Relaxed structures from a DFT study of Si on Ga's site at the threading mixed (a+c) dislocation in GaN (P63mc)

They can include metastable forms and reference structures, such as a clean host or a free molecule. Learned potentials proposed many of the starting structures, and made any amorphous part.

The defect in the dipole's cell (Ga335N336Si, charge -1), relaxed in r2SCAN:
672
Lattice="19.2073 -19.3712 2.4399 18.9034 19.3712 -3.2153 0 0 10.3674" pbc="T T T"
N 13.739 12.059 -2.02
N 21.722 9.216 -1.762
N 16.979 11.989 -1.797
N 23.352 11.997 -1.775
N 20.191 11.983 -1.719
N 15.502 14.836 -1.68
N 18.758 14.766 -1.593
N 21.944 14.764 -1.601
Ga 28.043 7.455 -1.523
Ga 13.691 10.157 -1.471
Ga 26.457 10.167 -1.373
N 20.637 17.539 -1.392
N 17.448 17.569 -1.383
Ga 15.305 7.287 -1.344
Ga 26.615 4.722 -1.158
Ga 24.915 7.428 -1.211
Ga 16.91 10.114 -1.221
Ga 23.309 10.161 -1.169
Ga 15.362 12.938 -1.201
Ga 24.95 12.919 -1.171
Ga 18.554 7.347 -1.121
Ga 21.761 7.389 -1.082
Ga 20.127 10.132 -1.119
Ga 18.595 12.895 -1.067
Ga 21.791 12.908 -1.058
Ga 23.504 4.652 -0.961
Ga 20.331 4.613 -0.921
Ga 17.176 15.692 -0.917
Ga 20.382 15.673 -0.891
Ga 25.442 1.921 -0.753
Ga 28.59 2.086 -0.85
Ga 22.287 1.87 -0.668
Ga 19.081 18.447 -0.67
Ga 35.33 0.955 -0.606
Ga 32.18 1.22 -0.644
Ga 19.129 1.825 -0.642
N 32.581 4.794 -0.393
N 7.083 4.652 -0.266
Ga 12.846 0.542 -0.125
Ga 34.161 3.763 -0.121
N 10.358 4.582 -0.093
Ga 29.362 -3.469 0.013
Ga 9.882 0.847 0.042
N 8.867 7.414 -0.045
Ga 3.572 0.924 0.074
Ga 6.735 0.919 0.056
N 10.538 10.236 0.143
N 29.543 4.824 0.233
N 31.29 -4.381 0.25
Ga 16.782 -3.798 0.302
Ga 5.447 3.705 0.277
Ga 8.656 3.674 0.347
N 12.125 7.324 0.257
N 13.735 4.401 0.435
N 27.979 7.483 0.417
Ga 7.216 6.486 0.464
N 13.746 10.16 0.491
Ga 11.929 3.581 0.576
N 15.338 7.27 0.625
N 26.411 10.191 0.572
N 12.203 -4.77 0.724
Ga 31.183 4.121 0.668
Ga 10.429 6.425 0.664
N 24.891 7.427 0.734
N 16.934 10.115 0.742
Ga 15.398 -6.588 0.823
N 26.584 4.706 0.783
N 18.571 7.327 0.841
N 20.127 10.134 0.837
N 23.286 10.171 0.781
N 15.411 12.963 0.76
N 24.907 12.952 0.777
N 10.648 -7.434 0.881
Ga 31.283 -6.269 0.889
N 17.123 4.499 0.931
Ga 29.606 6.622 0.866
N 21.761 7.379 0.871
Ga 12.091 9.216 0.917
N 18.599 12.915 0.89
N 21.769 12.931 0.895
N 20.354 4.583 1.038
N 23.511 4.633 0.989
N 17.188 15.729 1.032
N 33.441 -1.68 1.067
N 28.649 2.039 1.103
Ga 13.678 6.292 1.052
Ga 28.023 9.282 1.054
N 20.36 15.709 1.061
N 7.559 -7.383 1.24
Ga 13.845 -4.058 1.18
N 25.472 1.898 1.203
Ga 15.293 9.164 1.24
Ga 13.717 12.054 1.179
Ga 12.28 -6.582 1.33
N 9.231 -4.663 1.272
N 32.194 1.283 1.305
N 15.997 1.643 1.345
N 19.153 1.782 1.316
N 22.314 1.842 1.288
Ga 26.501 6.544 1.296
Ga 24.885 9.255 1.341
N 19.055 18.493 1.283
Ga 33.101 -3.564 1.414
N 30.175 -0.594 1.409
N 35.341 1.009 1.354
Ga 28.188 3.862 1.365
Ga 16.959 6.393 1.422
Ga 18.523 9.194 1.438
Ga 16.96 11.974 1.427
Ga 10.697 -9.238 1.492
N 6.173 -4.604 1.512
N 27.379 -0.796 1.516
Ga 23.371 6.486 1.509
Ga 21.726 9.226 1.469
Ga 20.178 11.975 1.509
Ga 23.355 11.994 1.459
Ga 15.511 14.797 1.538
N 11.199 -1.982 1.565
N 21.058 -0.958 1.622
N 24.218 -0.905 1.556
Ga 15.58 3.519 1.579
Ga 25.124 3.75 1.643
Ga 20.192 6.449 1.553
Ga 18.745 14.745 1.626
Ga 21.93 14.749 1.627
N 8.061 -1.845 1.695
N 14.753 -1.363 1.696
N 17.886 -1.053 1.704
Ga 18.8 3.652 1.734
Ga 21.988 3.703 1.746
Ga 9.171 -6.501 1.782
N 26.097 -3.658 1.843
N 28.992 -3.182 1.803
N 4.903 -1.827 1.783
Ga 35.114 -0.876 1.798
N 12.825 0.572 1.805
N 34.126 3.834 1.813
Ga 17.441 17.53 1.84
Ga 20.616 17.515 1.834
Ga 10.835 -3.82 1.852
N 22.968 -3.702 1.882
Ga 32.022 -0.625 1.892
Ga 27.132 1.091 1.913
N 19.841 -3.747 1.988
N 3.595 0.946 2.029
N 6.758 0.945 2.01
N 9.894 0.887 1.993
Ga 20.79 0.914 2.046
Ga 23.951 0.962 1.99
Ga 30.371 1.592 2.016
N 23.07 -14.719 2.134
N 24.805 -6.457 2.123
Ga 7.776 -3.704 2.145
Ga 17.655 0.834 2.089
Ga 33.818 1.975 2.126
N 19.896 -14.725 2.2
N 23.267 -9.226 2.244
N 21.612 -6.489 2.158
N 16.756 -3.88 2.238
Si 28.898 -1.547 2.16
Ga 14.648 0.582 2.245
N 5.47 3.726 2.235
N 21.628 -11.981 2.268
N 24.832 -11.957 2.255
N 20.089 -9.252 2.346
N 26.497 -9.174 2.311
N 28.074 -6.344 2.261
Ga 4.646 -3.687 2.279
Ga 22.694 -1.833 2.324
Ga 25.845 -1.788 2.263
N 8.684 3.704 2.309
N 16.776 -14.669 2.386
N 18.471 -11.976 2.428
N 18.467 -6.54 2.354
Ga 19.537 -1.881 2.409
Ga 12.874 -1.394 2.404
Ga 9.706 -0.998 2.393
N 7.236 6.498 2.425
Ga 16.381 -2.034 2.52
Ga 3.351 -0.92 2.517
Ga 6.524 -0.925 2.468
N 11.956 3.599 2.532
N 31.048 3.75 2.474
Ga 19.608 -18.453 2.553
N 16.937 -9.259 2.609
Ga 21.456 -4.621 2.649
Ga 24.596 -4.578 2.592
Ga 27.806 -4.42 2.615
N 10.463 6.433 2.63
Ga 21.476 -15.682 2.737
N 15.339 -11.935 2.743
Ga 11.559 1.705 2.722
Ga 8.384 1.825 2.739
Ga 5.212 1.857 2.729
Ga 18.333 -15.686 2.847
Ga 23.236 -7.368 2.812
N 15.339 -6.56 2.762
Ga 18.371 -4.685 2.837
Ga 2.041 1.847 2.754
N 29.548 6.542 2.804
Ga 20.062 -12.922 2.942
Ga 23.227 -12.898 2.856
Ga 21.698 -10.152 2.927
Ga 24.886 -10.104 2.902
Ga 20.084 -7.413 2.929
Ga 26.466 -7.283 2.86
N 31.41 -6.257 2.857
Ga 32.664 4.66 2.857
N 12.127 9.185 2.891
N 13.791 -9.239 3.003
N 13.724 -3.777 2.998
Ga 7.1 4.626 2.954
N 13.738 6.289 3.031
N 27.977 9.247 2.994
Ga 18.552 -10.169 3.109
Ga 28.097 -10.082 3.051
Ga 10.358 4.538 3.118
N 13.828 11.933 3.147
Ga 16.937 -12.897 3.173
N 12.209 -11.89 3.188
Ga 16.967 -7.443 3.222
Ga 29.738 -7.209 3.189
N 26.449 6.498 3.239
Ga 8.855 7.399 3.169
N 15.354 9.12 3.211
N 12.218 -6.525 3.27
Ga 15.312 -4.722 3.319
N 28.091 3.76 3.304
N 24.861 9.237 3.287
Ga 10.506 10.224 3.34
Ga 15.417 -10.145 3.439
N 10.642 -9.203 3.434
N 33.186 -3.523 3.363
N 16.995 6.361 3.388
N 18.55 9.181 3.398
N 21.726 9.214 3.421
N 17.01 11.968 3.39
N 23.359 11.995 3.408
N 15.536 3.517 3.525
Ga 29.694 4.747 3.489
N 20.188 6.423 3.509
N 23.339 6.457 3.459
Ga 12.08 7.297 3.464
N 20.205 11.976 3.465
N 15.708 14.815 3.494
Ga 13.838 -12.797 3.586
N 25.054 3.707 3.589
N 18.828 14.758 3.584
N 21.969 14.761 3.58
Ga 13.842 -7.445 3.664
N 9.112 -6.459 3.725
N 35.113 -0.822 3.749
N 18.765 3.617 3.694
N 21.938 3.661 3.699
Ga 13.765 4.417 3.667
Ga 28.045 7.451 3.662
Ga 13.728 10.094 3.7
N 10.739 -3.736 3.786
N 32.08 -0.586 3.818
Ga 15.316 7.264 3.838
Ga 26.459 10.165 3.811
N 20.654 17.54 3.792
N 17.486 17.571 3.803
Ga 12.271 -10.104 3.86
N 28.842 -1.515 3.924
N 23.876 0.914 3.944
N 27.032 1.049 3.862
N 30.297 1.394 3.934
Ga 12.353 -4.725 3.969
Ga 31.469 -4.348 3.978
N 17.605 0.79 4.038
N 20.73 0.864 3.999
Ga 26.613 4.724 4.027
Ga 24.916 7.429 3.973
Ga 16.921 10.1 3.96
Ga 23.312 10.16 4.015
Ga 15.392 12.935 3.952
Ga 24.954 12.919 4.012
Ga 10.715 -7.414 4.126
N 7.712 -3.654 4.091
N 33.833 2.074 4.079
Ga 17.086 4.546 4.146
Ga 18.558 7.341 4.062
Ga 21.762 7.389 4.101
Ga 20.133 10.128 4.064
Ga 18.612 12.892 4.109
Ga 21.799 12.908 4.124
N 4.6 -3.646 4.229
N 25.769 -1.823 4.215
N 14.608 0.55 4.178
Ga 23.498 4.658 4.223
N 22.623 -1.885 4.278
Ga 33.466 -1.753 4.286
N 12.819 -1.324 4.34
Ga 28.574 2.095 4.345
Ga 20.33 4.612 4.263
Ga 17.267 15.686 4.262
Ga 20.417 15.672 4.291
N 19.477 -1.938 4.364
N 6.47 -0.877 4.424
N 9.648 -0.946 4.353
Ga 25.418 1.946 4.437
N 19.627 -18.424 4.509
Ga 7.585 -7.382 4.481
Ga 9.262 -4.688 4.516
N 24.562 -4.617 4.549
N 16.373 -2.116 4.47
N 3.309 -0.877 4.471
Ga 19.126 1.824 4.542
Ga 22.278 1.872 4.516
Ga 19.1 18.452 4.512
N 21.398 -4.668 4.6
N 27.748 -4.534 4.56
Ga 30.28 -0.515 4.573
Ga 35.334 0.96 4.58
Ga 32.201 1.235 4.58
Ga 15.976 1.718 4.568
N 21.492 -15.661 4.691
Ga 6.168 -4.619 4.747
Ga 27.268 -0.734 4.702
N 11.498 1.787 4.68
N 1.999 1.889 4.708
N 5.171 1.897 4.684
N 8.346 1.872 4.696
N 18.335 -15.654 4.797
N 23.234 -12.887 4.81
N 23.209 -7.388 4.766
N 26.456 -7.329 4.825
N 18.288 -4.747 4.781
Ga 11.148 -2.069 4.799
Ga 24.176 -0.877 4.788
N 32.553 4.764 4.793
N 20.053 -12.908 4.891
N 21.68 -10.153 4.878
N 24.886 -10.113 4.861
N 20.033 -7.437 4.877
Ga 8.031 -1.878 4.922
Ga 14.726 -1.282 4.934
Ga 17.865 -0.993 4.926
Ga 21.031 -0.923 4.85
N 7.082 4.649 4.917
N 28.121 -10.097 5.017
Ga 29.382 -3.513 4.959
Ga 4.877 -1.849 5.011
N 16.903 -12.879 5.115
N 18.512 -10.172 5.054
Ga 22.962 -3.674 5.116
Ga 26.135 -3.616 5.1
Ga 12.845 0.541 5.059
Ga 34.159 3.766 5.063
N 10.358 4.579 5.09
N 8.866 7.403 5.137
N 16.894 -7.479 5.165
N 29.774 -7.254 5.169
Ga 19.834 -3.71 5.223
Ga 9.882 0.847 5.225
Ga 6.734 0.919 5.239
Ga 18.08 -17.519 5.264
Ga 24.798 -6.419 5.342
N 15.191 -4.817 5.256
Ga 3.571 0.924 5.257
N 10.537 10.207 5.316
Ga 19.946 -14.762 5.433
Ga 23.104 -14.746 5.362
N 15.356 -10.171 5.381
Ga 21.615 -6.462 5.388
N 29.552 4.798 5.427
N 12.126 7.314 5.441
N 13.76 -12.861 5.526
Ga 21.659 -11.991 5.5
Ga 24.841 -11.964 5.479
Ga 23.276 -9.21 5.473
Ga 26.483 -9.168 5.531
Ga 28.044 -6.334 5.478
Ga 16.779 -3.799 5.486
Ga 5.446 3.703 5.46
Ga 8.655 3.672 5.53
Ga 16.843 -14.728 5.625
Ga 20.116 -9.243 5.582
N 13.765 -7.483 5.603
Ga 18.489 -6.514 5.594
N 13.737 4.395 5.62
Ga 7.213 6.481 5.647
N 27.982 7.474 5.601
Ga 18.52 -11.997 5.666
N 13.758 10.12 5.679
N 12.207 -10.139 5.799
N 31.996 -4.662 5.779
Ga 11.929 3.579 5.76
Ga 10.428 6.419 5.848
N 15.344 7.257 5.811
N 26.413 10.188 5.755
Ga 16.983 -9.274 5.851
N 12.204 -4.771 5.907
Ga 31.177 4.054 5.889
N 24.893 7.424 5.919
N 16.938 10.105 5.927
N 15.411 12.944 5.935
Ga 15.398 -11.985 5.987
Ga 15.397 -6.589 6.007
N 26.588 4.697 5.969
Ga 29.607 6.603 6.048
N 18.573 7.323 6.025
N 20.13 10.132 6.021
N 23.288 10.17 5.965
N 24.908 12.951 5.96
N 10.649 -7.436 6.065
Ga 31.45 -6.388 6.109
N 17.125 4.495 6.116
N 21.762 7.377 6.055
Ga 12.088 9.199 6.102
N 18.603 12.913 6.072
N 21.77 12.931 6.078
Ga 13.847 -9.273 6.247
N 33.512 -1.705 6.249
N 20.354 4.581 6.223
N 23.511 4.632 6.174
Ga 13.678 6.285 6.237
Ga 28.024 9.275 6.237
N 17.214 15.724 6.229
N 20.368 15.709 6.247
N 28.628 2.012 6.291
Ga 12.276 -11.936 6.432
N 7.562 -7.385 6.424
Ga 13.845 -4.058 6.365
N 25.461 1.897 6.395
Ga 15.303 9.143 6.431
Ga 13.762 11.968 6.386
Ga 12.281 -6.583 6.514
N 9.235 -4.664 6.455
N 30.279 -0.546 6.493
N 35.356 1.016 6.54
N 32.23 1.301 6.514
N 15.996 1.643 6.529
N 19.151 1.781 6.501
N 22.308 1.841 6.472
Ga 26.503 6.537 6.479
Ga 24.887 9.252 6.525
N 19.058 18.494 6.468
Ga 33.315 -3.628 6.584
N 27.31 -0.805 6.645
Ga 28.188 3.837 6.557
Ga 16.962 6.387 6.608
Ga 18.527 9.19 6.622
Ga 16.968 11.965 6.602
Ga 23.356 11.993 6.642
Ga 10.699 -9.24 6.677
N 6.182 -4.605 6.694
N 11.2 -1.982 6.749
N 24.2 -0.911 6.743
Ga 20.194 6.448 6.737
Ga 23.372 6.484 6.694
Ga 21.728 9.225 6.653
Ga 20.181 11.972 6.691
Ga 15.576 14.772 6.724
N 21.051 -0.96 6.807
Ga 15.577 3.518 6.762
Ga 25.124 3.746 6.832
Ga 18.764 14.739 6.816
Ga 21.935 14.748 6.813
N 29.27 -3.488 6.901
N 8.065 -1.845 6.879
N 14.752 -1.365 6.88
N 17.883 -1.054 6.888
Ga 18.8 3.651 6.919
Ga 21.987 3.701 6.93
Ga 9.174 -6.502 6.966
Ga 10.837 -3.82 7.035
N 4.911 -1.826 6.966
Ga 35.147 -0.874 6.974
Ga 32.086 -0.659 7.045
N 12.825 0.573 6.989
N 34.136 3.85 6.998
Ga 17.446 17.532 7.027
Ga 20.618 17.516 7.02
N 22.977 -3.706 7.07
N 26.141 -3.659 7.055
Ga 27.12 1.048 7.096
Ga 30.326 1.393 7.141
N 18.043 -17.463 7.218
N 19.843 -3.749 7.173
N 3.6 0.948 7.212
N 6.76 0.946 7.194
N 9.896 0.888 7.177
Ga 20.787 0.912 7.23
Ga 23.944 0.957 7.173
N 23.069 -14.721 7.317
N 21.61 -6.491 7.341
N 24.805 -6.461 7.302
Ga 7.781 -3.704 7.329
Ga 28.983 -1.691 7.315
Ga 17.654 0.833 7.273
Ga 33.836 1.992 7.318
N 19.896 -14.725 7.383
N 24.829 -11.962 7.438
N 23.265 -9.227 7.427
N 28.067 -6.406 7.447
N 16.755 -3.882 7.423
Ga 25.85 -1.781 7.447
Ga 14.647 0.581 7.429
N 5.472 3.726 7.418
N 21.627 -11.982 7.452
N 20.087 -9.252 7.529
N 26.49 -9.191 7.494
N 18.465 -6.542 7.537
Ga 4.659 -3.687 7.462
Ga 22.688 -1.837 7.51
N 8.685 3.706 7.493
N 16.773 -14.668 7.568
N 18.469 -11.976 7.611
Ga 19.534 -1.883 7.594
Ga 12.873 -1.394 7.588
Ga 9.708 -0.997 7.577
N 7.235 6.497 7.608
Ga 19.609 -18.454 7.736
Ga 16.379 -2.035 7.704
Ga 3.361 -0.918 7.7
Ga 6.529 -0.924 7.652
N 11.957 3.602 7.716
N 31.068 3.777 7.707
N 16.933 -9.263 7.793
Ga 21.461 -4.624 7.833
Ga 24.619 -4.58 7.772
Ga 27.898 -4.464 7.766
N 10.464 6.438 7.815
Ga 21.475 -15.682 7.92
N 15.331 -11.945 7.928
N 15.337 -6.563 7.946
Ga 11.56 1.707 7.907
Ga 2.047 1.849 7.938
Ga 8.385 1.826 7.923
Ga 5.215 1.858 7.912
Ga 18.332 -15.684 8.03
Ga 23.225 -12.901 8.039
Ga 23.235 -7.367 7.993
Ga 26.451 -7.303 8.041
Ga 18.372 -4.687 8.02
Ga 32.675 4.688 8.039
N 29.545 6.551 7.985
Ga 20.061 -12.922 8.125
Ga 21.697 -10.152 8.11
Ga 24.88 -10.112 8.086
Ga 20.083 -7.413 8.113
N 31.415 -6.414 8.076
Ga 7.101 4.626 8.139
N 12.12 9.203 8.075
Ga 28.09 -10.098 8.231
N 13.788 -9.242 8.187
N 13.724 -3.778 8.183
N 13.736 6.298 8.214
N 27.974 9.25 8.177
Ga 18.55 -10.169 8.292
Ga 10.359 4.542 8.303
Ga 16.934 -12.897 8.357
N 12.204 -11.897 8.371
Ga 16.965 -7.446 8.406
Ga 29.684 -7.273 8.374
N 26.449 6.496 8.423
Ga 8.853 7.398 8.354
N 15.323 9.163 8.399
N 12.217 -6.526 8.454
Ga 15.312 -4.725 8.503
N 33.276 -3.551 8.547
N 28.094 3.75 8.495
N 24.859 9.237 8.471
Ga 10.492 10.219 8.537
Ga 15.412 -10.152 8.622
N 10.642 -9.205 8.618
N 16.985 6.375 8.573
N 23.34 6.454 8.643
N 18.54 9.191 8.582
N 15.535 3.521 8.707
Ga 29.692 4.754 8.662
N 20.185 6.426 8.693
Ga 12.081 7.308 8.65
Ga 13.825 -12.817 8.765
Ga 13.841 -7.448 8.847
Ga 31.714 -4.634 8.778
N 25.063 3.693 8.777
N 9.113 -6.46 8.909
N 35.112 -0.831 8.932
N 18.764 3.62 8.878
N 21.941 3.66 8.883
Ga 13.766 4.424 8.852
Ga 12.269 -10.111 9.045
N 10.739 -3.736 8.97
N 32.069 -0.625 8.994
N 23.887 0.907 9.129
N 27.072 0.991 9.061
N 30.273 1.318 9.089
Ga 12.352 -4.727 9.153
N 17.607 0.791 9.222
N 20.736 0.864 9.184
Ga 10.714 -7.416 9.309
N 7.713 -3.654 9.275
N 28.942 -1.744 9.288
N 33.826 2.068 9.27
Ga 17.083 4.553 9.329
N 4.603 -3.646 9.413
N 25.807 -1.83 9.415
N 14.61 0.551 9.362
N 19.483 -1.937 9.548
N 22.639 -1.886 9.465
Ga 33.471 -1.761 9.477
N 12.82 -1.323 9.524
N 9.649 -0.946 9.536
N 6.471 -0.877 9.608
N 19.637 -18.419 9.692
Ga 7.586 -7.384 9.665
Ga 9.263 -4.689 9.7
N 24.59 -4.622 9.727
N 16.376 -2.114 9.654
N 3.31 -0.876 9.655
N 21.41 -4.667 9.784
N 27.864 -4.557 9.751
Ga 30.279 -0.55 9.807
Ga 15.978 1.719 9.751
N 21.495 -15.659 9.874
N 23.206 -7.387 9.949
Ga 6.17 -4.62 9.932
Ga 27.342 -0.804 9.899
N 11.498 1.788 9.864
N 1.999 1.89 9.892
N 5.172 1.898 9.868
N 8.346 1.874 9.88
N 18.341 -15.65 9.98
N 23.234 -12.887 9.994
N 24.882 -10.114 10.045
N 26.44 -7.333 10.008
N 18.293 -4.745 9.964
Ga 11.149 -2.069 9.983
Ga 21.04 -0.923 10.033
Ga 24.198 -0.882 9.969
N 20.055 -12.906 10.075
N 21.68 -10.152 10.062
N 20.034 -7.435 10.06
Ga 8.032 -1.878 10.106
Ga 14.728 -1.281 10.118
Ga 17.869 -0.992 10.11
N 18.514 -10.169 10.237
N 28.114 -10.101 10.199
Ga 4.878 -1.848 10.195
N 16.908 -12.872 10.299
N 16.895 -7.475 10.348
N 29.72 -7.28 10.347
Ga 22.98 -3.676 10.297
Ga 26.177 -3.637 10.26
Ga 18.089 -17.515 10.447
N 15.193 -4.815 10.44
Ga 19.841 -3.709 10.406
Ga 23.106 -14.745 10.546
Ga 24.793 -6.422 10.532
Ga 19.95 -14.759 10.617
N 15.359 -10.162 10.563
Ga 21.615 -6.461 10.573
N 13.767 -12.84 10.704
Ga 21.66 -11.99 10.684
Ga 24.841 -11.965 10.664
Ga 23.275 -9.21 10.657
Ga 26.478 -9.171 10.715
Ga 28.024 -6.352 10.664
Ga 16.851 -14.72 10.809
Ga 20.118 -9.241 10.766
N 13.766 -7.481 10.787
Ga 18.491 -6.511 10.778
Ga 18.524 -11.993 10.85
N 12.207 -10.135 10.984
Ga 16.986 -9.27 11.034
Ga 15.403 -11.975 11.168
Ga 13.848 -9.271 11.43
Ga 12.276 -11.933 11.613
N 18.041 -17.465 12.402
